Relaxed crystal structures

Ga2SiS5 (R-3m), relaxed in r2SCAN+rVV10:
{"group": "R-3m", "cell": {"a": 3.428, "c": 47.745}, "sites": [["Ga", "6c", 0, 0, 0.131], ["Si", "3a", 0, 0, 0], ["S", "3b", 0, 0, 0.5], ["S", "6c", 0, 0, 0.227], ["S", "6c", 0, 0, 0.3065]]}

Ga2SiS5 (Cmc21), relaxed in r2SCAN+rVV10:
{"group": "Cmc2_1", "cell": {"a": 17.821, "b": 6.476, "c": 5.943}, "sites": [["Si", "4a", 0, 0.3479, 0], ["Ga", "8b", 0.1921, 0.328, 0.0162], ["S", "4a", 0, 0.3467, 0.3654], ["S", "8b", 0.0916, 0.8342, 0.387], ["S", "8b", 0.1981, 0.3299, 0.4046]]}

Ga2SiS5 (I-42d), relaxed in r2SCAN+rVV10:
{"group": "I-42d", "cell": {"a": 5.268, "c": 48.709}, "sites": [["Ga", "4a", 0, 0, 0], ["Ga", "4b", 0, 0, 0.5], ["Ga", "8c", 0, 0, 0.3064], ["Si", "8c", 0, 0, 0.1019], ["S", "8d", 0.2402, 0.25, 0.125], ["S", "16e", 0.2323, 0.7498, 0.0785], ["S", "16e", 0.2459, 0.258, 0.0276]]}

Ga2SiS5 (P21/c), relaxed in r2SCAN+rVV10:
{"group": "P2_1/c", "cell": {"a": 6.045, "b": 17.703, "c": 6.479, "beta": 90.52}, "sites": [["Ga", "4e", 0.3523, 0.1915, 0.84], ["Ga", "4e", 0.8567, 0.1925, 0.1823], ["Si", "4e", 0.8634, -0.0014, 0.1707], ["S", "4e", 0.7386, 0.1983, 0.8415], ["S", "4e", 0.2408, 0.1975, 0.1783], ["S", "4e", 0.7283, 0.0903, 0.3383], ["S", "4e", 0.2494, 0.0935, 0.6493], ["S", "4e", 0.218, 0.0032, 0.1487]]}

Ga2SiS5 (P21), relaxed in r2SCAN+rVV10:
{"group": "P2_1", "cell": {"a": 6.345, "b": 5.981, "c": 9.556, "beta": 109.62}, "sites": [["Ga", "2a", 0.1446, 0, 0.6019], ["Ga", "2a", 0.9535, -0.0166, 0.1854], ["Si", "2a", 0.7178, 0.0075, 0.8015], ["S", "2a", 0.141, 0.3859, 0.6064], ["S", "2a", 0.7065, 0.3594, 0.7938], ["S", "2a", 0.3348, 0.3695, 0.01], ["S", "2a", 0.9554, 0.3789, 0.197], ["S", "2a", 0.5234, 0.3641, 0.3875]]}

Ga2SiS5 (C2221), relaxed in r2SCAN+rVV10:
{"group": "C222_1", "cell": {"a": 24.462, "b": 5.188, "c": 10.654}, "sites": [["Si", "4a", 0.4041, 0, 0], ["Si", "4a", 0.997, 0, 0], ["Ga", "4a", 0.5851, 0, 0], ["Ga", "4a", 0.1967, 0, 0], ["Ga", "8c", 0.1934, 0.4946, 0.2561], ["S", "8c", 0.0441, 0.2208, 0.1284], ["S", "8c", 0.1428, 0.7559, 0.1282], ["S", "8c", 0.2505, 0.259, 0.1252], ["S", "8c", 0.3575, 0.7528, 0.1191], ["S", "8c", 0.4496, 0.2524, 0.1202]]}

Ga2SiS5 (I222), relaxed in r2SCAN+rVV10:
{"group": "I222", "cell": {"a": 10.154, "b": 24.541, "c": 5.413}, "sites": [["Si", "4f", 0.2402, 0, 0.5], ["Si", "4h", 0.5, 0.5966, 0], ["Ga", "4g", 0, 0.5851, 0], ["Ga", "4h", 0.5, 0.197, 0], ["Ga", "8k", 0.2431, 0.1927, 0.5066], ["S", "8k", 0.1223, 0.0498, 0.2579], ["S", "8k", 0.3574, 0.0445, 0.7539], ["S", "8k", 0.1095, 0.1459, 0.7519], ["S", "8k", 0.3726, 0.1422, 0.2412], ["S", "8k", 0.1255, 0.2498, 0.2438]]}

Ga2SiS5 (P42/m), relaxed in r2SCAN+rVV10:
{"group": "P4_2/m", "cell": {"a": 5.205, "c": 25.492}, "sites": [["Ga", "2e", 0, 0, 0.25], ["Ga", "2f", 0.5, 0.5, 0.25], ["Ga", "4i", 0, 0.5, 0.641], ["Si", "4g", 0, 0, 0.0534], ["S", "4j", 0.2172, 0.229, 0], ["S", "8k", 0.2307, 0.7424, 0.0988], ["S", "8k", 0.2444, 0.259, 0.1966]]}

Ga2SiS5 (P-1), relaxed in r2SCAN+rVV10:
{"group": "P-1", "cell": {"a": 7.217, "b": 9.535, "c": 6.269, "alpha": 97.45, "beta": 90.59, "gamma": 100.89}, "sites": [["Ga", "2i", 0.8506, 0.8944, 0.8433], ["Ga", "2i", 0.3451, 0.8963, 0.8494], ["Si", "2i", 0.0237, 0.5952, 0.8525], ["S", "2i", 0.8662, 0.9601, 0.223], ["S", "2i", 0.3694, 0.9697, 0.2303], ["S", "2i", 0.7928, 0.6646, 0.7114], ["S", "2i", 0.2911, 0.6658, 0.7221], ["S", "2i", 0.0329, 0.6342, 0.1976]]}

Ga2SiS5 (C2221), relaxed in r2SCAN:
{"group": "C222_1", "cell": {"a": 24.532, "b": 5.233, "c": 10.774}, "sites": [["Si", "4a", 0.4041, 0, 0], ["Si", "4a", 0.9968, 0, 0], ["Ga", "4a", 0.5849, 0, 0], ["Ga", "4a", 0.1966, 0, 0], ["Ga", "8c", 0.1932, 0.4951, 0.2556], ["S", "8c", 0.044, 0.2205, 0.1262], ["S", "8c", 0.1433, 0.7528, 0.1263], ["S", "8c", 0.2499, 0.2544, 0.1272], ["S", "8c", 0.3578, 0.7585, 0.1199], ["S", "8c", 0.4493, 0.2538, 0.118]]}

Ga2SiS5 (C2/m), relaxed in r2SCAN+rVV10:
{"group": "C2/m", "cell": {"a": 6.344, "b": 18.047, "c": 6.48, "beta": 78.32}, "sites": [["Ga", "8j", 0.3383, 0.1881, 0.8504], ["Si", "4i", 0.3575, 0, 0.8584], ["S", "4i", 0.2984, 0, 0.1959], ["S", "8j", 0.2167, 0.0885, 0.7161], ["S", "8j", 0.2861, 0.1971, 0.222]]}

Ga2SiS5 (Imm2), relaxed in r2SCAN+rVV10:
{"group": "Imm2", "cell": {"a": 3.519, "b": 17.768, "c": 5.397}, "sites": [["Si", "2a", 0, 0, 0], ["Ga", "4d", 0, 0.1925, 0.0004], ["S", "2b", 0, 0.5, 0.7434], ["S", "4d", 0, 0.093, 0.7536], ["S", "4d", 0, 0.303, 0.7734]]}

Ga2SiS5 (P2), relaxed in r2SCAN+rVV10:
{"group": "P2", "cell": {"a": 5.312, "b": 24.393, "c": 10.487, "beta": 89.92}, "sites": [["Ga", "2e", 0.5101, 0.051, 0.2417], ["Ga", "1b", 0, 0.0589, 0.5], ["Ga", "2e", 0.0129, 0.1652, 0.2526], ["Ga", "1c", 0.5, 0.1613, 0], ["Ga", "1a", 0, 0.2731, 0], ["Ga", "1b", 0, 0.2594, 0.5], ["Ga", "2e", 0.0132, 0.3674, 0.2472], ["Ga", "1d", 0.5, 0.3705, 0.5], ["Ga", "2e", 0.5054, 0.4797, 0.2571], ["Ga", "1a", 0, 0.4763, 0], ["Ga", "1c", 0.5, 0.5859, 0], ["Si", "1d", 0.5, 0.5799, 0.5], ["Si", "1a", 0, 0.6746, 0], ["Si", "1b", 0, 0.6741, 0.5], ["Si", "2e", 0.0056, 0.7675, 0.248], ["Si", "2e", 0.5091, 0.8599, 0.2445], ["Si", "1c", 0.5, 0.9551, 0], ["Ga", "1d", 0.5, 0.9477, 0.5], ["S", "2e", 0.2435, 0.107, 0.1224], ["S", "2e", 0.742, 0.1103, 0.3712], ["S", "2e", 0.7428, 0.2163, 0.1264], ["S", "2e", 0.2635, 0.2135, 0.3754], ["S", "2e", 0.264, 0.3188, 0.1249], ["S", "2e", 0.7427, 0.3159, 0.3729], ["S", "2e", 0.7461, 0.4225, 0.1276], ["S", "2e", 0.2416, 0.4253, 0.3798], ["S", "2e", 0.2437, 0.5297, 0.1294], ["S", "2e", 0.7412, 0.533, 0.3792], ["S", "2e", 0.7678, 0.6291, 0.1263], ["S", "2e", 0.2535, 0.6274, 0.3826], ["S", "2e", 0.2395, 0.721, 0.1234], ["S", "2e", 0.7709, 0.7217, 0.3755], ["S", "2e", 0.7535, 0.812, 0.1275], ["S", "2e", 0.2577, 0.8144, 0.3637], ["S", "2e", 0.2648, 0.9067, 0.1214], ["S", "2e", 0.7524, 0.9047, 0.3654], ["S", "2e", 0.756, 0.0038, 0.1095], ["S", "2e", 0.2383, 0.0032, 0.3732]]}

Ga2SiS5 (Pc), relaxed in r2SCAN+rVV10:
{"group": "Pc", "cell": {"a": 23.253, "b": 6.198, "c": 9.567, "beta": 88.49}, "sites": [["Si", "2a", 0, 0.3152, 0], ["Si", "2a", 0.048, 0.8136, 0.1504], ["Si", "2a", 0.1958, 0.3071, 0.6122], ["Si", "2a", 0.243, 0.8044, 0.7646], ["Ga", "2a", 0.3856, 0.3231, 0.196], ["Ga", "2a", 0.4406, 0.8329, 0.3571], ["Ga", "2a", 0.492, 0.3355, 0.4948], ["Ga", "2a", 0.595, 0.3487, 0.7831], ["Ga", "2a", 0.6446, 0.8206, 0.9292], ["Ga", "2a", 0.7479, 0.8406, 0.229], ["Ga", "2a", 0.8018, 0.3249, 0.3805], ["Ga", "2a", 0.8552, 0.8543, 0.5231], ["S", "2a", 0.9249, 0.3162, 0.1312], ["S", "2a", 0.9765, 0.7977, 0.2977], ["S", "2a", 0.0284, 0.3566, 0.463], ["S", "2a", 0.0687, 0.8569, 0.5952], ["S", "2a", 0.1228, 0.2928, 0.7543], ["S", "2a", 0.1713, 0.8011, 0.9106], ["S", "2a", 0.2208, 0.3614, 0.0766], ["S", "2a", 0.2648, 0.8665, 0.2061], ["S", "2a", 0.3164, 0.3251, 0.3608], ["S", "2a", 0.3648, 0.8297, 0.4962], ["S", "2a", 0.416, 0.3232, 0.6484], ["S", "2a", 0.4711, 0.8283, 0.7891], ["S", "2a", 0.5222, 0.3189, 0.9506], ["S", "2a", 0.5685, 0.8455, 0.0903], ["S", "2a", 0.6216, 0.3221, 0.228], ["S", "2a", 0.6707, 0.8269, 0.3871], ["S", "2a", 0.7208, 0.3422, 0.5331], ["S", "2a", 0.771, 0.8151, 0.6725], ["S", "2a", 0.8248, 0.3269, 0.8211], ["S", "2a", 0.8767, 0.8067, -0.0188]]}

Ga2S3 (C2221), relaxed in r2SCAN+rVV10:
{"group": "C222_1", "cell": {"a": 15.469, "b": 5.291, "c": 10.396}, "sites": [["Ga", "4a", 0.0095, 0, 0], ["Ga", "4a", 0.3327, 0, 0], ["Ga", "8c", 0.161, 0.0146, 0.2455], ["S", "8c", 0.0824, 0.2654, 0.1247], ["S", "8c", 0.2464, 0.7436, 0.1231], ["S", "8c", 0.4195, 0.2428, 0.1274]]}

Ga2SiS5 (P2), relaxed in r2SCAN+rVV10:
{"group": "P2", "cell": {"a": 5.273, "b": 24.382, "c": 10.514, "beta": 89.91}, "sites": [["Ga", "2e", 0.5083, 0.051, 0.2409], ["Ga", "1b", 0, 0.0576, 0.5], ["Ga", "2e", 0.0111, 0.1646, 0.2513], ["Ga", "1c", 0.5, 0.1596, 0], ["Ga", "2e", 0.468, 0.2648, 0.2497], ["Ga", "2e", 0.0115, 0.3654, 0.2486], ["Ga", "1d", 0.5, 0.3697, 0.5], ["Ga", "2e", 0.5037, 0.477, 0.2578], ["Ga", "1a", 0, 0.4749, 0], ["Ga", "1c", 0.5, 0.584, 0], ["Si", "1d", 0.5, 0.5776, 0.5], ["Si", "1a", 0, 0.6732, 0], ["Si", "1b", 0, 0.6726, 0.5], ["Si", "2e", 0.0057, 0.7661, 0.248], ["Si", "2e", 0.5092, 0.8591, 0.2442], ["Si", "1c", 0.5, 0.9544, 0], ["Ga", "1d", 0.5, 0.9467, 0.5], ["S", "2e", 0.2354, 0.1054, 0.1191], ["S", "2e", 0.7429, 0.1099, 0.3721], ["S", "2e", 0.7547, 0.2162, 0.1178], ["S", "2e", 0.249, 0.212, 0.3831], ["S", "2e", 0.2519, 0.3183, 0.1172], ["S", "2e", 0.7543, 0.3135, 0.3813], ["S", "2e", 0.7473, 0.4203, 0.1267], ["S", "2e", 0.2335, 0.4243, 0.3832], ["S", "2e", 0.2439, 0.5278, 0.13], ["S", "2e", 0.742, 0.5308, 0.3786], ["S", "2e", 0.7679, 0.6275, 0.1262], ["S", "2e", 0.2534, 0.6255, 0.3829], ["S", "2e", 0.2412, 0.7196, 0.1233], ["S", "2e", 0.7695, 0.7202, 0.3755], ["S", "2e", 0.7538, 0.8109, 0.1274], ["S", "2e", 0.258, 0.8132, 0.3635], ["S", "2e", 0.2631, 0.9059, 0.1211], ["S", "2e", 0.754, 0.9037, 0.3654], ["S", "2e", 0.7564, 0.0031, 0.1103], ["S", "2e", 0.2387, 0.0024, 0.3728]]}

Ga2SiS5 (P1), relaxed in r2SCAN+rVV10:
{"group": "P1", "cell": {"a": 5.315, "b": 12.489, "c": 10.443, "alpha": 77.87, "beta": 89.8, "gamma": 89.93}, "sites": [["Ga", "1a", 0.508, 0.101, 0.218], ["Ga", "1a", 0.4898, 0.1003, 0.7335], ["Ga", "1a", -0.0018, 0.113, 0.4727], ["Ga", "1a", 0.0033, 0.3277, 0.1746], ["Ga", "1a", 0.9955, 0.3299, 0.6617], ["Ga", "1a", 0.4983, 0.324, 0.919], ["Ga", "1a", -0.001, 0.5436, 0.8671], ["Ga", "1a", 0.4953, 0.8915, 0.5274], ["Si", "1a", 0.0018, 0.5281, 0.3661], ["Si", "1a", 0.4919, 0.7205, 0.8283], ["Si", "1a", 0.5079, 0.7155, 0.3147], ["Si", "1a", 0.5035, 0.9099, 0.0243], ["S", "1a", 0.7576, 0.0078, 0.1095], ["S", "1a", 0.2354, 0.0028, 0.3718], ["S", "1a", 0.7587, 0.0024, 0.6269], ["S", "1a", 0.2454, 0.0079, 0.892], ["S", "1a", 0.2443, 0.2149, 0.0722], ["S", "1a", 0.7371, 0.2177, 0.3217], ["S", "1a", 0.259, 0.2173, 0.5718], ["S", "1a", 0.7533, 0.216, 0.8196], ["S", "1a", 0.7428, 0.4291, 0.0229], ["S", "1a", 0.2422, 0.4301, 0.274], ["S", "1a", 0.7601, 0.437, 0.5129], ["S", "1a", 0.2547, 0.4318, 0.7633], ["S", "1a", 0.2668, 0.6252, 0.9778], ["S", "1a", 0.7556, 0.6193, 0.221], ["S", "1a", 0.253, 0.6238, 0.4569], ["S", "1a", 0.726, 0.6317, 0.7221], ["S", "1a", 0.7406, 0.8154, 0.9251], ["S", "1a", 0.2667, 0.8123, 0.17], ["S", "1a", 0.749, 0.805, 0.4138], ["S", "1a", 0.2421, 0.81, 0.6867]]}

Ga2SiS5 (Cmc21), relaxed in r2SCAN+rVV10:
{"group": "Cmc2_1", "cell": {"a": 17.788, "b": 6.476, "c": 11.845}, "sites": [["Ga", "8b", 0.1922, 0.0173, 0], ["Ga", "8b", 0.1923, 0.3259, 0.2514], ["Si", "4a", 0, 0.0249, 0.9918], ["Si", "4a", 0, 0.2888, 0.2437], ["S", "4a", 0, 0.0187, 0.6732], ["S", "4a", 0, 0.285, 0.4273], ["S", "8b", 0.0899, 0.4804, 0.1884], ["S", "8b", 0.0947, 0.1911, 0.932], ["S", "8b", 0.197, 0.3257, 0.446], ["S", "8b", 0.198, 0.0146, 0.6938]]}
